Relaxed crystal structures

NaNbN2 (R-3m), relaxed in r2SCANh:
{"group": "R-3m", "cell": {"a": 3.119, "c": 16.859}, "sites": [["Na", "3a", 0, 0, 0], ["Nb", "3b", 0, 0, 0.5], ["N", "6c", 0, 0, 0.231]]}
